Relaxed structures from a DFT study of these cases:
- RuO4 adsorbed on a full inhibitor layer of hexafluoroacetylacetone (enol) (bound by Hhfac + NH2* → C5HO2F6* + NH3; 1.7 per nm²) on amorphous Si3N4 with 4.3 NH2 and 4.3 NH per nm²
- the reaction [C5HF6O2]* + RuO4 → [C5HF6O2]O2RuO2* at a full inhibitor layer of hexafluoroacetylacetone (enol) (bound by Hhfac + NH2* → C5HO2F6* + NH3; 1.7 per nm²) on amorphous Si3N4 with 4.3 NH2 and 4.3 NH per nm²
- the reaction RuO4 → RuO4* (in which the surface's Si-N bond parts) at a full inhibitor layer of hexafluoroacetylacetone (enol) (bound by Hhfac + NH2* → C5HO2F6* + NH3; 1.7 per nm²) on amorphous Si3N4 with 4.3 NH2 and 4.3 NH per nm²
- RuO4 adsorbed on a full inhibitor layer of hexafluoroacetylacetone (enol) (bound by Hhfac + NH2* → C5HO2F6* + NH3; 1.7 per nm²), less one molecule per cell, on amorphous Si3N4 with 4.3 NH2 and 4.3 NH per nm²
- the reaction [C5HF6O2]* + RuO4 → [C5HF6O2]O2RuO2* at a full inhibitor layer of hexafluoroacetylacetone (enol) (bound by Hhfac + NH2* → C5HO2F6* + NH3; 1.7 per nm²), less one molecule per cell, on amorphous Si3N4 with 4.3 NH2 and 4.3 NH per nm²
- the reaction RuO4 → RuO4* (in which the surface's Si-N bond parts) at a full inhibitor layer of hexafluoroacetylacetone (enol) (bound by Hhfac + NH2* → C5HO2F6* + NH3; 1.7 per nm²), less one molecule per cell, on amorphous Si3N4 with 4.3 NH2 and 4.3 NH per nm²

They can include metastable forms and reference structures, such as a clean host or a free molecule. Learned potentials proposed many of the starting structures, and made any amorphous part.

A slab (C10F12H26N44O8RuSi31), relaxed in r2SCAN+rVV10 with the first 39 atoms held:
132
Lattice="10.7284 0 0 0.5929 10.8538 0 0 0 25" pbc="T T F"
H 2.188 4.547 6
H 5.754 2.33 6.18
H 10.494 4.261 6.169
H 3.997 7.335 6.398
H 6.981 8.052 6.418
H 3.483 2.948 6.589
H 6.258 10.457 6.727
H 5.228 4.859 6.786
Si 1.007 4.577 6.898
H 1.956 8.568 7.009
H 10.335 1.802 7.179
N 3.734 6.919 7.282
Si 5.192 1.868 7.478
N 3.711 2.662 7.536
N 8.811 6.255 7.483
H 2.967 10.382 7.474
N 5.474 0.144 7.553
H 8.732 0.884 7.606
H 11.187 8.916 7.608
N 0.959 6.191 7.706
Si 7.428 7.49 7.714
N 8.138 0.096 7.828
Si 4.791 5.75 7.882
Si 2.231 7.385 7.867
N 10.335 8.554 8.019
N 1.193 3.546 8.275
Si 10.277 6.88 8.401
N 3.258 10.443 8.433
Si 10.619 2.415 8.501
N 6.178 6.616 8.522
Si 6.697 0.455 8.707
N 6.376 2.136 8.839
Si 2.889 3.427 8.774
Si 9.291 9.658 8.783
Si 8.696 4.95 8.914
N 7.897 8.588 8.904
N 9.094 3.269 8.985
N 3.942 4.813 9.137
N 2.371 7.853 9.543
Si 2.26 0.799 9.614
N 0.535 1.129 9.56
Si 3.475 9.261 9.635
Si 7.5 3.026 9.842
N 9.801 5.969 9.78
N 7.266 4.736 9.876
N 3.085 2.26 9.993
N 4.979 8.648 10.028
Si 6.643 8.917 10.035
Si 6.421 6.193 10.213
N 7.101 10.528 10.347
N 9.641 10.5 10.324
Si 3.914 5.103 10.826
N 3.421 10.563 10.813
Si 10.523 0.252 10.901
Si 1.949 7.07 11.119
N 7.051 7.583 11.073
N 5.007 6.297 11.228
N 2.291 5.35 11.283
Si 10.032 5.732 11.434
N 7.804 2.461 11.461
Si 8.416 10.321 11.52
Si 3.668 2.455 11.619
N 4.633 3.806 11.605
Si 4.692 7.943 11.634
N 0.953 9.664 11.619
N 10.525 4.106 11.78
N 11.091 7.044 11.79
N 3.031 7.997 12.149
N 4.757 1.273 12.227
N 10.501 1.352 12.268
Si 9.446 2.772 12.278
Si 4.394 10.716 12.26
Si 1.434 4.249 12.386
N 8.661 5.945 12.44
N 8.933 8.836 12.401
N 2.212 2.696 12.546
H 5.097 4.023 12.484
Si 7.938 7.456 12.492
Si 10.628 8.568 12.48
Si 6.47 1.776 12.568
N 5.283 9.276 12.61
Si 2.141 9.366 12.848
N 7.403 0.383 12.896
Si 1.303 1.387 13.18
H 8.581 5.268 13.194
N 2.95 10.837 13.317
H 5.457 9.137 13.597
N 6.23 2.872 13.84
O 6.887 7.375 13.835
H 7.97 10.698 13.752
N 9.091 3.245 13.909
N 0.882 8.834 13.888
N 1.327 4.809 14.011
H 6.981 3.442 14.195
H 1.033 5.764 14.175
H 9.927 3.639 14.338
F 4.674 5.745 14.257
H 5.419 2.806 14.442
H 8.746 2.517 14.524
H 2.108 4.57 14.608
O 0.776 1.724 14.738
H 0.918 8.227 14.691
O 9.657 7.066 14.826
C 6.739 6.677 14.932
O 3.494 2.695 15.241
C 5.256 6.462 15.23
F 4.627 7.656 15.274
O 7.989 9.417 15.495
O 5.119 0.078 15.629
C 9.08 6.463 15.71
C 7.665 6.208 15.803
F 10.369 10.837 15.81
C 0.963 1.364 15.976
C 3.254 2.218 16.334
F 5.038 5.84 16.386
C 10.397 0.855 16.607
Ru 6.901 10.157 16.558
C 2.065 1.518 16.747
H 7.303 5.665 16.664
F 9.561 1.897 16.791
F 0.464 6.3 16.793
F 9.887 4.571 16.901
C 9.922 5.914 16.887
F 5.461 2.836 17.001
O 7.138 0.419 17.507
C 4.272 2.472 17.478
O 6.195 8.979 17.538
F 10.594 0.274 17.794
H 2.008 1.175 17.769
F 9.434 6.348 18.061
F 4.443 1.383 18.253
F 3.818 3.459 18.269

A slab (C10F12H26N44O8RuSi31), relaxed in r2SCAN+rVV10 with the first 39 atoms held:
132
Lattice="10.7284 0 0 0.5929 10.8538 0 0 0 25" pbc="T T F"
H 2.188 4.547 6
H 5.754 2.33 6.18
H 10.494 4.261 6.169
H 3.997 7.335 6.398
H 6.981 8.052 6.418
H 3.483 2.948 6.589
H 6.258 10.457 6.727
H 5.228 4.859 6.786
Si 1.007 4.577 6.898
H 1.956 8.568 7.009
H 10.335 1.802 7.179
N 3.734 6.919 7.282
Si 5.192 1.868 7.478
N 3.711 2.662 7.536
N 8.811 6.255 7.483
H 2.967 10.382 7.474
N 5.474 0.144 7.553
H 8.732 0.884 7.606
H 11.187 8.916 7.608
N 0.959 6.191 7.706
Si 7.428 7.49 7.714
N 8.138 0.096 7.828
Si 4.791 5.75 7.882
Si 2.231 7.385 7.867
N 10.335 8.554 8.019
N 1.193 3.546 8.275
Si 10.277 6.88 8.401
N 3.258 10.443 8.433
Si 10.619 2.415 8.501
N 6.178 6.616 8.522
Si 6.697 0.455 8.707
N 6.376 2.136 8.839
Si 2.889 3.427 8.774
Si 9.291 9.658 8.783
Si 8.696 4.95 8.914
N 7.897 8.588 8.904
N 9.094 3.269 8.985
N 3.942 4.813 9.137
N 2.371 7.853 9.543
Si 2.262 0.799 9.613
N 0.538 1.131 9.558
Si 3.478 9.261 9.635
Si 7.499 3.027 9.843
N 9.799 5.969 9.784
N 7.27 4.737 9.882
N 3.082 2.262 9.993
N 4.981 8.648 10.028
Si 6.643 8.916 10.037
Si 6.422 6.194 10.212
N 7.104 10.528 10.347
N 9.645 10.507 10.32
Si 3.912 5.105 10.825
N 3.423 10.564 10.811
Si 10.529 0.253 10.896
Si 1.949 7.069 11.117
N 7.054 7.583 11.08
N 5.008 6.296 11.228
N 2.289 5.348 11.284
Si 10.028 5.735 11.44
N 7.796 2.459 11.464
Si 8.423 10.33 11.514
Si 3.665 2.457 11.616
N 4.633 3.808 11.607
Si 4.691 7.942 11.63
N 0.959 9.665 11.612
N 10.518 4.107 11.79
N 11.092 7.046 11.787
N 3.031 7.996 12.145
N 4.757 1.271 12.209
N 10.504 1.352 12.264
Si 9.442 2.768 12.283
Si 4.396 10.712 12.257
Si 1.432 4.251 12.393
N 8.942 8.849 12.396
H 5.077 4.041 12.49
N 8.67 5.963 12.464
Si 7.945 7.474 12.499
Si 10.633 8.572 12.472
Si 6.462 1.771 12.561
N 2.218 2.698 12.556
N 5.285 9.272 12.607
Si 2.144 9.364 12.843
N 7.41 0.389 12.898
Si 1.305 1.382 13.175
H 8.581 5.282 13.212
N 2.952 10.833 13.31
H 5.468 9.139 13.593
H 7.936 10.671 13.726
N 6.204 2.856 13.851
N 9.079 3.217 13.917
O 6.976 7.474 13.901
N 0.881 8.84 13.883
N 1.323 4.811 14.014
H 6.951 3.42 14.23
H 1.014 5.759 14.187
F 4.66 5.969 14.234
H 5.369 2.813 14.421
H 9.911 3.614 14.351
H 8.734 2.48 14.524
H 2.096 4.57 14.621
O 0.827 1.72 14.744
H 0.915 8.238 14.691
O 9.725 7.023 14.942
C 6.787 6.711 14.951
O 5.048 0.252 15.066
C 5.297 6.57 15.252
F 4.75 7.797 15.397
F 9.603 0.23 15.489
O 3.409 2.836 15.465
C 9.111 6.337 15.735
C 7.685 6.127 15.779
C 0.953 1.27 15.958
O 7.624 9.566 16.199
O 7.148 1.475 16.294
Ru 6.127 0.132 16.368
C 10.528 0.375 16.435
F 5.05 5.877 16.359
C 3.019 2.474 16.562
H 7.289 5.532 16.59
F 9.77 4.286 16.762
F 0.465 5.924 16.822
F 0.841 10.014 16.786
C 1.915 1.598 16.853
C 9.9 5.624 16.866
F 9.931 0.905 17.52
F 5.061 3.188 17.559
O 5.264 0.142 17.817
C 3.746 3.083 17.792
H 1.804 1.231 17.864
F 3.264 4.32 18.004
F 9.421 5.983 18.069
F 3.578 2.381 18.919

A slab (C10F12H26N44O8RuSi31), relaxed in r2SCAN+rVV10 with the first 39 atoms held:
132
Lattice="10.7284 0 0 0.5929 10.8538 0 0 0 25" pbc="T T F"
H 2.188 4.547 6
H 5.754 2.33 6.18
H 10.494 4.261 6.169
H 3.997 7.335 6.398
H 6.981 8.052 6.418
H 3.483 2.948 6.589
H 6.258 10.457 6.727
H 5.228 4.859 6.786
Si 1.007 4.577 6.898
H 1.956 8.568 7.009
H 10.335 1.802 7.179
N 3.734 6.919 7.282
Si 5.192 1.868 7.478
N 3.711 2.662 7.536
N 8.811 6.255 7.483
H 2.967 10.382 7.474
N 5.474 0.144 7.553
H 8.732 0.884 7.606
H 11.187 8.916 7.608
N 0.959 6.191 7.706
Si 7.428 7.49 7.714
N 8.138 0.096 7.828
Si 4.791 5.75 7.882
Si 2.231 7.385 7.867
N 10.335 8.554 8.019
N 1.193 3.546 8.275
Si 10.277 6.88 8.401
N 3.258 10.443 8.433
Si 10.619 2.415 8.501
N 6.178 6.616 8.522
Si 6.697 0.455 8.707
N 6.376 2.136 8.839
Si 2.889 3.427 8.774
Si 9.291 9.658 8.783
Si 8.696 4.95 8.914
N 7.897 8.588 8.904
N 9.094 3.269 8.985
N 3.942 4.813 9.137
N 2.371 7.853 9.543
Si 2.261 0.798 9.614
N 0.535 1.125 9.554
Si 3.476 9.261 9.635
Si 7.499 3.027 9.84
N 9.801 5.969 9.781
N 7.265 4.737 9.873
N 3.083 2.259 9.992
N 4.98 8.647 10.029
Si 6.642 8.92 10.036
Si 6.422 6.194 10.214
N 7.102 10.529 10.347
N 9.641 10.498 10.325
Si 3.915 5.102 10.827
N 3.42 10.562 10.812
Si 10.525 0.247 10.896
Si 1.948 7.07 11.12
N 7.05 7.588 11.078
N 5.009 6.296 11.227
N 2.292 5.35 11.284
Si 10.029 5.732 11.435
N 7.805 2.463 11.458
Si 8.418 10.326 11.524
Si 3.67 2.454 11.617
N 4.636 3.804 11.602
Si 4.693 7.942 11.636
N 0.954 9.662 11.622
N 10.525 4.109 11.785
N 11.09 7.043 11.795
N 3.031 7.996 12.15
N 4.758 1.27 12.223
N 10.506 1.353 12.255
Si 9.448 2.769 12.273
Si 4.396 10.712 12.257
Si 1.436 4.25 12.388
N 8.646 5.938 12.427
N 8.938 8.84 12.41
N 2.217 2.698 12.55
H 5.101 4.016 12.483
Si 7.945 7.461 12.492
Si 10.63 8.569 12.483
Si 6.47 1.781 12.562
N 5.284 9.272 12.613
Si 2.143 9.364 12.849
N 7.404 0.392 12.899
Si 1.307 1.384 13.168
H 8.578 5.27 13.188
N 2.952 10.834 13.314
H 5.503 9.147 13.595
H 7.888 10.707 13.749
N 6.217 2.892 13.825
N 9.094 3.225 13.911
O 6.972 7.436 13.898
N 0.88 8.841 13.898
N 1.335 4.797 14.015
H 6.99 3.418 14.204
H 1.01 5.736 14.204
F 4.687 5.836 14.173
H 9.936 3.607 14.339
H 8.76 2.476 14.508
H 5.445 2.75 14.466
H 2.114 4.56 14.616
O 0.776 1.708 14.732
H 0.927 8.213 14.686
O 9.747 6.9 14.824
C 6.795 6.615 14.909
C 5.309 6.424 15.206
O 3.531 2.316 15.255
F 4.728 7.626 15.388
F 9.452 0.327 15.521
O 6.603 10.4 15.605
C 7.714 6.026 15.712
C 9.137 6.266 15.66
C 0.92 1.143 15.898
C 3.257 1.779 16.311
F 5.086 5.686 16.292
C 10.327 0.641 16.483
H 7.339 5.408 16.517
O 8.677 8.835 16.522
C 2.036 1.101 16.662
F 9.861 4.321 16.825
F 0.476 6.025 16.817
C 9.925 5.665 16.851
F 5.465 2.305 17.044
Ru 7.341 9.749 16.99
F 9.765 1.613 17.227
F 11.091 10.428 17.27
C 4.275 1.893 17.474
H 1.968 0.631 17.634
O 6.256 8.733 17.785
O 7.265 0.124 18.015
F 9.401 6.073 18.019
F 4.437 0.707 18.099
F 3.831 2.771 18.388

A slab (C10F12H26N44O4Si31), relaxed in r2SCAN+rVV10 with the first 39 atoms held:
127
Lattice="10.7284 0 0 0.5929 10.8538 0 0 0 25" pbc="T T F"
H 2.188 4.547 6
H 5.754 2.33 6.18
H 10.494 4.261 6.169
H 3.997 7.335 6.398
H 6.981 8.052 6.418
H 3.483 2.948 6.589
H 6.258 10.457 6.727
H 5.228 4.859 6.786
Si 1.007 4.577 6.898
H 1.956 8.568 7.009
H 10.335 1.802 7.179
N 3.734 6.919 7.282
Si 5.192 1.868 7.478
N 3.711 2.662 7.536
N 8.811 6.255 7.483
H 2.967 10.382 7.474
N 5.474 0.144 7.553
H 8.732 0.884 7.606
H 11.187 8.916 7.608
N 0.959 6.191 7.706
Si 7.428 7.49 7.714
N 8.138 0.096 7.828
Si 4.791 5.75 7.882
Si 2.231 7.385 7.867
N 10.335 8.554 8.019
N 1.193 3.546 8.275
Si 10.277 6.88 8.401
N 3.258 10.443 8.433
Si 10.619 2.415 8.501
N 6.178 6.616 8.522
Si 6.697 0.455 8.707
N 6.376 2.136 8.839
Si 2.889 3.427 8.774
Si 9.291 9.658 8.783
Si 8.696 4.95 8.914
N 7.897 8.588 8.904
N 9.094 3.269 8.985
N 3.942 4.813 9.137
N 2.371 7.853 9.543
Si 2.26 0.798 9.613
N 0.535 1.127 9.553
Si 3.482 9.261 9.632
Si 7.501 3.027 9.841
N 9.799 5.971 9.785
N 7.27 4.737 9.883
N 3.074 2.264 10
N 4.982 8.646 10.026
Si 6.642 8.917 10.036
Si 6.422 6.193 10.21
N 7.101 10.529 10.348
N 9.639 10.503 10.324
Si 3.915 5.102 10.826
N 3.42 10.562 10.807
Si 10.525 0.249 10.89
Si 1.95 7.07 11.117
N 7.055 7.582 11.078
N 5.01 6.294 11.227
N 2.291 5.35 11.288
Si 10.031 5.737 11.441
N 7.805 2.46 11.459
Si 8.416 10.33 11.521
Si 3.666 2.456 11.623
N 4.631 3.805 11.607
Si 4.692 7.941 11.625
N 0.956 9.664 11.611
N 10.524 4.11 11.786
N 11.094 7.047 11.796
N 3.033 7.994 12.146
N 4.758 1.271 12.223
Si 4.4 10.71 12.241
N 10.507 1.353 12.254
Si 9.447 2.769 12.273
Si 1.433 4.255 12.395
N 8.939 8.847 12.405
H 5.098 4.019 12.486
N 8.675 5.964 12.469
Si 7.943 7.471 12.497
Si 10.632 8.575 12.476
Si 6.47 1.782 12.56
N 2.219 2.703 12.575
N 5.284 9.269 12.606
Si 2.148 9.366 12.833
N 7.4 0.391 12.902
Si 1.303 1.379 13.168
H 8.574 5.274 13.207
N 2.958 10.834 13.3
H 5.447 9.127 13.595
N 6.214 2.89 13.827
H 7.91 10.705 13.752
N 9.096 3.214 13.914
O 6.952 7.451 13.892
N 0.888 8.851 13.889
N 1.322 4.81 14.021
H 6.993 3.401 14.216
H 1.045 5.767 14.197
F 4.67 5.887 14.174
H 9.932 3.612 14.342
H 8.78 2.457 14.511
H 5.444 2.735 14.467
H 2.07 4.534 14.643
H 0.932 8.224 14.677
O 0.781 1.655 14.753
C 6.774 6.667 14.927
O 9.69 7.094 14.939
C 5.286 6.466 15.212
O 3.578 2.147 15.322
F 4.701 7.665 15.409
F 5.755 10.553 15.404
F 9.445 0.201 15.53
C 9.101 6.385 15.73
C 0.95 0.941 15.837
C 7.686 6.114 15.763
C 3.392 1.155 16.001
F 5.06 5.717 16.293
C 2.121 0.621 16.433
C 4.664 0.392 16.458
C 10.35 0.519 16.459
H 7.31 5.495 16.565
F 9.834 4.376 16.786
F 0.465 6.067 16.823
F 5.614 1.24 16.858
C 9.912 5.715 16.869
F 9.843 1.55 17.168
F 11.077 10.334 17.292
H 2.694 10.793 17.27
F 5.036 10.368 17.444
F 9.419 6.076 18.068

A slab (C10F12H26N44O4Si31), relaxed in r2SCAN+rVV10 with the first 39 atoms held:
127
Lattice="10.7284 0 0 0.5929 10.8538 0 0 0 25" pbc="T T F"
H 2.188 4.547 6
H 5.754 2.33 6.18
H 10.494 4.261 6.169
H 3.997 7.335 6.398
H 6.981 8.052 6.418
H 3.483 2.948 6.589
H 6.258 10.457 6.727
H 5.228 4.859 6.786
Si 1.007 4.577 6.898
H 1.956 8.568 7.009
H 10.335 1.802 7.179
N 3.734 6.919 7.282
Si 5.192 1.868 7.478
N 3.711 2.662 7.536
N 8.811 6.255 7.483
H 2.967 10.382 7.474
N 5.474 0.144 7.553
H 8.732 0.884 7.606
H 11.187 8.916 7.608
N 0.959 6.191 7.706
Si 7.428 7.49 7.714
N 8.138 0.096 7.828
Si 4.791 5.75 7.882
Si 2.231 7.385 7.867
N 10.335 8.554 8.019
N 1.193 3.546 8.275
Si 10.277 6.88 8.401
N 3.258 10.443 8.433
Si 10.619 2.415 8.501
N 6.178 6.616 8.522
Si 6.697 0.455 8.707
N 6.376 2.136 8.839
Si 2.889 3.427 8.774
Si 9.291 9.658 8.783
Si 8.696 4.95 8.914
N 7.897 8.588 8.904
N 9.094 3.269 8.985
N 3.942 4.813 9.137
N 2.371 7.853 9.543
Si 2.26 0.798 9.612
N 0.535 1.127 9.553
Si 3.482 9.261 9.631
Si 7.5 3.027 9.841
N 9.799 5.971 9.785
N 7.27 4.737 9.883
N 3.073 2.264 10.001
N 4.982 8.645 10.025
Si 6.642 8.917 10.035
Si 6.422 6.193 10.21
N 7.101 10.529 10.348
N 9.639 10.504 10.324
Si 3.915 5.102 10.826
N 3.42 10.562 10.807
Si 10.525 0.249 10.89
Si 1.95 7.07 11.117
N 7.055 7.583 11.078
N 5.011 6.294 11.228
N 2.292 5.349 11.289
Si 10.03 5.737 11.441
N 7.804 2.461 11.46
Si 8.417 10.33 11.521
Si 3.665 2.456 11.624
N 4.632 3.805 11.608
Si 4.692 7.941 11.624
N 0.957 9.664 11.611
N 10.523 4.11 11.787
N 11.094 7.047 11.796
N 3.033 7.993 12.146
N 4.757 1.272 12.222
Si 4.401 10.71 12.24
N 10.508 1.354 12.254
Si 9.447 2.769 12.274
Si 1.433 4.255 12.396
N 8.94 8.847 12.405
H 5.097 4.019 12.487
N 8.675 5.964 12.47
Si 7.943 7.472 12.497
Si 10.633 8.575 12.476
Si 6.47 1.782 12.561
N 2.22 2.704 12.577
N 5.284 9.27 12.605
Si 2.149 9.366 12.832
N 7.4 0.39 12.901
Si 1.304 1.379 13.168
H 8.573 5.275 13.208
N 2.958 10.834 13.3
H 5.449 9.129 13.593
N 6.212 2.885 13.831
H 7.912 10.705 13.751
N 9.095 3.214 13.915
O 6.951 7.455 13.891
N 0.889 8.851 13.889
N 1.319 4.812 14.02
H 6.989 3.398 14.222
H 1.035 5.767 14.194
F 4.673 5.883 14.187
H 9.931 3.611 14.343
H 8.778 2.457 14.511
H 5.441 2.728 14.469
H 2.069 4.543 14.643
H 0.934 8.224 14.677
O 0.783 1.656 14.754
C 6.771 6.682 14.933
O 9.689 7.098 14.94
C 5.283 6.483 15.217
O 3.574 2.124 15.332
F 4.692 7.683 15.391
F 5.78 10.582 15.376
F 9.436 0.202 15.505
C 9.098 6.394 15.735
C 0.94 0.931 15.833
C 7.682 6.131 15.772
C 3.381 1.126 16.002
F 5.055 5.753 16.311
C 10.334 0.513 16.443
C 2.107 0.598 16.43
C 4.65 0.355 16.452
H 7.304 5.519 16.579
F 9.822 4.385 16.793
F 0.464 6.068 16.823
F 5.576 1.193 16.923
C 9.909 5.724 16.874
F 9.826 1.544 17.15
F 11.049 10.325 17.273
H 2.674 10.763 17.261
F 5.01 10.276 17.382
F 9.421 6.089 18.073

A slab (C10F12H26N44O8RuSi31), relaxed in r2SCAN+rVV10 with the first 39 atoms held:
132
Lattice="10.7284 0 0 0.5929 10.8538 0 0 0 25" pbc="T T F"
H 2.188 4.547 6
H 5.754 2.33 6.18
H 10.494 4.261 6.169
H 3.997 7.335 6.398
H 6.981 8.052 6.418
H 3.483 2.948 6.589
H 6.258 10.457 6.727
H 5.228 4.859 6.786
Si 1.007 4.577 6.898
H 1.956 8.568 7.009
H 10.335 1.802 7.179
N 3.734 6.919 7.282
Si 5.192 1.868 7.478
N 3.711 2.662 7.536
N 8.811 6.255 7.483
H 2.967 10.382 7.474
N 5.474 0.144 7.553
H 8.732 0.884 7.606
H 11.187 8.916 7.608
N 0.959 6.191 7.706
Si 7.428 7.49 7.714
N 8.138 0.096 7.828
Si 4.791 5.75 7.882
Si 2.231 7.385 7.867
N 10.335 8.554 8.019
N 1.193 3.546 8.275
Si 10.277 6.88 8.401
N 3.258 10.443 8.433
Si 10.619 2.415 8.501
N 6.178 6.616 8.522
Si 6.697 0.455 8.707
N 6.376 2.136 8.839
Si 2.889 3.427 8.774
Si 9.291 9.658 8.783
Si 8.696 4.95 8.914
N 7.897 8.588 8.904
N 9.094 3.269 8.985
N 3.942 4.813 9.137
N 2.371 7.853 9.543
Si 2.258 0.798 9.612
N 0.533 1.13 9.56
Si 3.478 9.259 9.633
Si 7.501 3.029 9.837
N 9.797 5.969 9.782
N 7.269 4.741 9.881
N 3.08 2.259 9.993
N 4.982 8.642 10.022
Si 6.645 8.917 10.042
Si 6.424 6.198 10.22
N 7.105 10.529 10.347
N 9.646 10.49 10.323
Si 3.917 5.099 10.827
N 3.415 10.56 10.809
Si 10.523 0.252 10.901
Si 1.955 7.064 11.112
N 7.048 7.589 11.097
N 5.01 6.291 11.236
N 2.292 5.342 11.282
Si 10.028 5.743 11.44
N 7.805 2.47 11.45
Si 8.423 10.313 11.52
Si 3.666 2.45 11.617
N 4.632 3.8 11.605
Si 4.696 7.941 11.633
N 0.955 9.671 11.629
N 10.516 4.113 11.786
N 11.098 7.049 11.77
N 3.032 7.993 12.139
N 4.755 1.266 12.216
Si 4.391 10.71 12.248
N 10.501 1.354 12.268
Si 9.44 2.771 12.273
Si 1.429 4.242 12.381
N 8.946 8.843 12.418
Si 6.47 1.774 12.543
H 5.11 4.007 12.48
N 8.702 5.996 12.492
Si 7.92 7.485 12.54
Si 10.634 8.563 12.465
N 2.213 2.69 12.552
N 5.279 9.276 12.597
Si 2.144 9.354 12.847
N 7.396 0.383 12.872
Si 1.305 1.376 13.183
H 8.541 5.272 13.184
N 2.951 10.825 13.32
H 5.483 9.165 13.584
N 6.225 2.875 13.807
H 8.062 10.808 13.781
N 9.078 3.233 13.906
O 6.986 7.378 13.917
N 0.883 8.8 13.888
N 1.325 4.782 14.01
H 6.982 3.432 14.171
H 0.892 5.673 14.212
H 9.919 3.61 14.341
H 5.44 2.766 14.436
H 8.719 2.502 14.511
F 4.447 6.738 14.508
H 2.145 4.647 14.586
H 0.961 8.155 14.658
O 0.757 1.672 14.75
O 9.644 6.855 15.123
O 3.581 2.392 15.181
C 6.589 7.534 15.2
F 5.82 5.293 15.365
C 5.396 6.564 15.428
O 6.027 8.836 15.408
O 7.02 0.424 15.75
F 10.435 10.716 15.895
C 0.946 1.351 15.996
C 8.864 6.525 15.97
C 3.245 2.183 16.332
C 7.627 7.332 16.335
F 10.251 4.673 16.536
C 10.388 0.827 16.634
F 4.844 6.756 16.634
Ru 6.892 10.017 16.597
F 9.488 1.83 16.726
C 2.036 1.547 16.78
F 8.104 4.415 16.76
O 8.112 8.604 16.778
C 9.12 5.284 16.858
F 5.456 2.662 17.08
H 7.116 6.856 17.178
C 4.174 2.739 17.445
F 3.878 4.04 17.638
H 1.949 1.29 17.824
F 10.582 0.349 17.869
O 6.017 10.233 18.006
F 9.197 5.686 18.14
F 4.035 2.111 18.619

A slab (C10F12H26N44O8RuSi31), relaxed in r2SCAN+rVV10 with the first 39 atoms held:
132
Lattice="10.7284 0 0 0.5929 10.8538 0 0 0 25" pbc="T T F"
H 2.188 4.547 6
H 5.754 2.33 6.18
H 10.494 4.261 6.169
H 3.997 7.335 6.398
H 6.981 8.052 6.418
H 3.483 2.948 6.589
H 6.258 10.457 6.727
H 5.228 4.859 6.786
Si 1.007 4.577 6.898
H 1.956 8.568 7.009
H 10.335 1.802 7.179
N 3.734 6.919 7.282
Si 5.192 1.868 7.478
N 3.711 2.662 7.536
N 8.811 6.255 7.483
H 2.967 10.382 7.474
N 5.474 0.144 7.553
H 8.732 0.884 7.606
H 11.187 8.916 7.608
N 0.959 6.191 7.706
Si 7.428 7.49 7.714
N 8.138 0.096 7.828
Si 4.791 5.75 7.882
Si 2.231 7.385 7.867
N 10.335 8.554 8.019
N 1.193 3.546 8.275
Si 10.277 6.88 8.401
N 3.258 10.443 8.433
Si 10.619 2.415 8.501
N 6.178 6.616 8.522
Si 6.697 0.455 8.707
N 6.376 2.136 8.839
Si 2.889 3.427 8.774
Si 9.291 9.658 8.783
Si 8.696 4.95 8.914
N 7.897 8.588 8.904
N 9.094 3.269 8.985
N 3.942 4.813 9.137
N 2.371 7.853 9.543
Si 2.258 0.797 9.612
N 0.532 1.128 9.558
Si 3.481 9.26 9.634
Si 7.5 3.027 9.841
N 9.801 5.97 9.783
N 7.271 4.739 9.887
N 3.081 2.259 9.993
N 4.982 8.644 10.025
Si 6.643 8.916 10.039
Si 6.42 6.196 10.214
N 7.101 10.528 10.349
N 9.637 10.493 10.328
Si 3.913 5.104 10.825
N 3.415 10.563 10.809
Si 10.518 0.251 10.894
Si 1.955 7.073 11.112
N 7.046 7.584 11.089
N 5.008 6.292 11.237
N 2.288 5.35 11.276
Si 10.037 5.741 11.438
N 7.803 2.459 11.46
Si 8.414 10.314 11.526
Si 3.664 2.453 11.616
N 4.627 3.805 11.607
Si 4.704 7.944 11.632
N 0.951 9.67 11.622
N 10.521 4.108 11.776
N 11.101 7.05 11.788
N 3.036 8.002 12.135
N 4.752 1.273 12.225
Si 4.392 10.714 12.245
N 10.494 1.355 12.26
Si 9.442 2.774 12.271
Si 1.433 4.247 12.374
N 8.933 8.834 12.419
N 2.207 2.692 12.545
H 5.097 4.028 12.48
N 8.707 5.98 12.483
Si 7.918 7.462 12.527
Si 10.629 8.571 12.475
Si 6.467 1.77 12.558
N 5.287 9.286 12.601
Si 2.148 9.365 12.835
N 7.397 0.381 12.901
Si 1.297 1.379 13.162
H 8.528 5.247 13.159
N 2.952 10.837 13.31
H 5.519 9.17 13.579
N 6.224 2.851 13.839
O 6.879 7.305 13.833
H 7.918 10.705 13.758
N 9.089 3.234 13.916
N 0.891 8.834 13.891
N 1.345 4.8 14.001
H 6.969 3.43 14.191
H 1.11 5.766 14.178
H 9.936 3.625 14.329
H 5.386 2.831 14.402
H 8.777 2.472 14.51
H 2.084 4.487 14.617
O 0.77 1.667 14.745
F 5.166 5.431 14.701
F 4.29 7.413 14.718
H 0.964 8.2 14.67
O 9.57 7.208 14.954
O 3.448 2.544 15.249
C 6.634 7.254 15.16
C 5.203 6.63 15.296
F 9.532 0.208 15.586
O 6.572 8.591 15.663
C 1.002 1.06 15.875
C 9.06 6.66 15.887
H 7.338 5.397 16.094
C 7.567 6.471 16.107
C 3.348 1.739 16.16
F 5.346 0.491 16.361
C 10.469 0.454 16.501
C 2.173 1.01 16.559
F 0.472 5.932 16.607
F 4.841 6.462 16.574
C 4.638 1.473 16.978
F 5.412 2.556 17.022
C 9.959 6.131 17.047
F 0.601 10.174 17.159
F 9.945 1.327 17.387
O 7.331 6.946 17.437
H 2.204 0.435 17.474
F 9.484 4.972 17.522
Ru 6.843 8.766 17.521
O 8.227 9.662 17.813
F 10.016 7.018 18.046
F 4.406 1.073 18.233
O 5.372 8.931 18.298
